Relaxed structures: Pm-3m KTaO3(100) on I4mm BaSrTi2O6(110) [perovskite (100)]

2 cells of KTaO3(100) on 1 of BaSrTi2O6(110), with [01-1] along [1-11]; the film is strained by −0.4% and −1.0% in the plane and +0.5% along its normal. The learned potential PET-MAD placed the film on the substrate, for up to three pairs of terminations. DFT then relaxed up to 6 Å on each side of the interface, with the rest of the substrate held and the rest of the film rigid, and the same atoms of each slab alone.

The interface (5 Ba, 10 K, 60 O, 5 Sr, 10 Ta and 10 Ti atoms), relaxed in r2SCAN+rVV10:
100
Lattice="5.5915 0 0 -0.0288 5.5914 0 0 0 53.76" pbc="T T F"
Ba 2.768 2.816 6.843
O 2.719 0.034 6.853
O 5.54 2.867 6.853
Sr 0 0.008 7.128
Ti 2.793 0.007 8.751
O 4.146 1.434 8.762
O 1.347 1.451 8.778
Ti -0.013 2.805 8.75
O 1.335 4.23 8.794
O 4.117 4.235 8.776
Ba 5.572 0.024 10.808
O 2.752 0.059 10.781
Sr 2.778 2.807 10.803
O 5.513 2.838 10.781
O 1.331 1.457 12.737
O 4.134 1.45 12.732
Ti -0.013 2.795 12.737
O 1.324 4.246 12.742
O 4.112 4.253 12.737
Ti 2.768 5.59 12.737
O 2.739 0.049 14.709
Sr 5.584 0.007 14.709
Ba 2.758 2.819 14.709
O 5.528 2.852 14.709
O 1.331 1.457 16.681
O 4.134 1.45 16.686
Ti -0.013 2.795 16.681
O 1.324 4.246 16.675
O 4.112 4.253 16.681
Ti 2.768 5.59 16.681
Ba 5.568 0.024 18.652
O 2.747 0.056 18.652
Sr 2.774 2.803 18.652
O 5.521 2.845 18.652
Ti 2.839 0.019 20.567
O 4.101 1.437 20.617
O 1.312 1.451 20.628
O 1.304 4.234 20.63
O 4.084 4.251 20.618
Ti 0.033 2.816 20.659
O 2.711 0.043 22.571
O 5.515 2.84 22.612
Sr 0.009 0.028 22.658
Ba 2.777 2.83 22.656
Ti 2.846 0.032 24.384
O 1.264 1.42 24.569
O 4.077 1.389 24.573
Ti 0.065 2.824 24.624
O 1.256 4.262 24.574
O 4.063 4.297 24.561
K 5.508 0.037 26.466
O 5.483 2.836 26.631
Ta 5.47 2.836 28.457
O 1.306 1.397 28.579
O 4.07 1.396 28.567
O 1.289 4.272 28.573
O 4.052 4.272 28.575
Ta 2.691 0.04 28.813
K 5.489 0.041 30.633
K 2.677 2.836 30.613
O 2.695 0.04 30.661
O 5.473 2.835 30.676
Ta 2.692 0.04 32.663
O 1.287 1.438 32.663
O 4.082 1.438 32.663
Ta 5.473 2.836 32.663
O 1.272 4.234 32.663
O 4.068 4.234 32.663
O 2.692 0.04 34.664
K 5.488 0.04 34.664
K 2.677 2.836 34.664
O 5.473 2.836 34.664
Ta 2.692 0.04 36.664
O 1.287 1.438 36.664
O 4.082 1.438 36.664
Ta 5.473 2.836 36.664
O 1.272 4.234 36.664
O 4.068 4.234 36.664
O 2.692 0.04 38.665
K 5.488 0.04 38.665
K 2.677 2.836 38.665
O 5.473 2.836 38.665
Ta 2.692 0.04 40.666
O 1.287 1.438 40.666
O 4.082 1.438 40.666
Ta 5.473 2.836 40.666
O 1.272 4.234 40.666
O 4.068 4.234 40.666
O 2.692 0.04 42.63
K 5.489 0.04 42.723
K 2.679 2.837 42.7
O 5.477 2.834 42.68
Ta 5.473 2.835 44.526
O 1.265 1.485 44.815
O 4.102 1.485 44.814
O 1.257 4.178 44.818
O 4.091 4.18 44.808
Ta 2.691 0.04 44.965
O 2.696 0.038 46.748
K 2.677 2.835 46.903

The strained slab of Pm-3m KTaO3(100) alone (10 K, 30 O and 10 Ta atoms), relaxed in r2SCAN+rVV10:
50
Lattice="5.5915 0 0 -0.0288 5.5914 0 0 0 33.6" pbc="T T F"
K 5.481 0.042 6.609
O 5.469 2.836 6.726
Ta 5.465 2.838 8.51
O 4.059 1.385 8.642
O 1.286 4.284 8.644
O 4.041 4.284 8.649
O 1.302 1.386 8.651
Ta 2.684 0.041 8.944
K 2.671 2.837 10.746
O 2.686 0.041 10.785
K 5.481 0.042 10.768
O 5.466 2.836 10.822
Ta 2.685 0.041 12.798
O 1.28 1.439 12.798
O 4.076 1.439 12.798
Ta 5.467 2.836 12.798
O 1.266 4.234 12.798
O 4.061 4.234 12.798
O 2.685 0.041 14.798
K 5.481 0.041 14.798
K 2.671 2.836 14.798
O 5.467 2.836 14.798
Ta 2.685 0.041 16.799
O 1.28 1.439 16.799
O 4.076 1.439 16.799
Ta 5.467 2.836 16.799
O 1.266 4.234 16.799
O 4.061 4.234 16.799
O 2.685 0.041 18.8
K 5.481 0.041 18.8
K 2.671 2.836 18.8
O 5.467 2.836 18.8
Ta 2.685 0.041 20.8
O 1.28 1.439 20.8
O 4.076 1.439 20.8
Ta 5.467 2.836 20.8
O 1.266 4.234 20.8
O 4.061 4.234 20.8
O 2.685 0.04 22.764
K 2.673 2.838 22.835
O 5.47 2.835 22.814
K 5.483 0.041 22.857
Ta 5.467 2.836 24.661
O 1.258 1.486 24.95
O 4.095 1.486 24.949
O 4.084 4.181 24.942
O 1.25 4.179 24.952
Ta 2.684 0.041 25.1
O 2.689 0.039 26.882
K 2.67 2.836 27.037

The interface (5 Ba, 10 K, 60 O, 5 Sr, 10 Ta and 10 Ti atoms), relaxed in r2SCAN+rVV10:
100
Lattice="5.5915 0 0 -0.0288 5.5914 0 0 0 53.76" pbc="T T F"
O 4.052 1.434 6.644
O 1.266 4.208 6.639
O 1.283 1.476 6.651
O 4.03 4.243 6.657
Ti 2.86 0.03 6.757
Ti 0.057 2.826 6.755
Sr 2.8 2.828 8.478
O 2.732 0.042 8.615
Ba 5.584 0.033 8.558
O 5.501 2.837 8.614
Ti 2.846 0.019 10.608
O 1.295 1.448 10.599
O 4.104 1.436 10.581
Ti 0.034 2.813 10.608
O 1.292 4.233 10.597
O 4.089 4.255 10.587
O 2.739 0.049 12.553
Sr 5.584 0.007 12.553
Ba 2.758 2.819 12.553
O 5.528 2.852 12.553
O 1.331 1.457 14.525
O 4.134 1.45 14.53
Ti -0.013 2.795 14.525
O 1.324 4.246 14.52
O 4.112 4.253 14.525
Ti 2.768 5.59 14.525
Ba 5.568 0.024 16.497
O 2.747 0.056 16.497
Sr 2.774 2.803 16.497
O 5.521 2.845 16.497
O 1.331 1.457 18.469
O 4.134 1.45 18.463
Ti -0.013 2.795 18.469
O 1.324 4.246 18.474
O 4.112 4.253 18.469
Ti 2.768 5.59 18.469
O 2.741 0.045 20.431
Sr 5.579 0.01 20.396
Ba 2.755 2.821 20.412
O 5.531 2.855 20.418
Ti 2.781 0.011 22.428
O 1.338 1.435 22.42
O 4.149 1.432 22.412
O 1.333 4.248 22.426
O 4.128 4.256 22.421
Ti 5.561 2.802 22.461
Sr 2.763 2.815 24.197
Ba 5.565 0.021 24.296
O 5.518 2.837 24.329
O 2.756 0.063 24.362
K 2.772 0.053 26.858
O 2.755 2.849 26.861
Ta 2.756 2.85 28.662
O 1.345 1.407 28.8
O 4.183 1.407 28.806
O 1.329 4.293 28.806
O 4.168 4.293 28.798
Ta 5.566 0.055 29.087
K 2.771 0.055 30.908
O 5.566 0.055 30.926
K 5.552 2.851 30.884
O 2.756 2.851 30.951
Ta 5.566 0.055 32.934
O 1.365 1.453 32.934
O 4.161 1.453 32.934
Ta 2.756 2.851 32.934
O 1.351 4.249 32.934
O 4.147 4.249 32.934
K 2.771 0.055 34.935
O 5.566 0.055 34.935
O 2.756 2.851 34.935
K 5.552 2.851 34.935
Ta 5.566 0.055 36.935
O 1.365 1.453 36.935
O 4.161 1.453 36.935
Ta 2.756 2.851 36.935
O 1.351 4.249 36.935
O 4.147 4.249 36.935
K 2.771 0.055 38.936
O 5.566 0.055 38.936
O 2.756 2.851 38.936
K 5.552 2.851 38.936
Ta 5.566 0.055 40.936
O 1.365 1.453 40.936
O 4.161 1.453 40.936
Ta 2.756 2.851 40.936
O 1.351 4.249 40.936
O 4.147 4.249 40.936
O 5.566 0.055 42.9
K 2.772 0.055 42.993
O 2.76 2.849 42.951
K 5.554 2.852 42.971
Ta 2.756 2.85 44.797
O 1.385 1.5 45.085
O 4.139 1.5 45.086
O 1.374 4.196 45.079
O 4.131 4.193 45.089
Ta 5.566 0.056 45.236
O 5.57 0.053 47.018
K 5.551 2.85 47.174
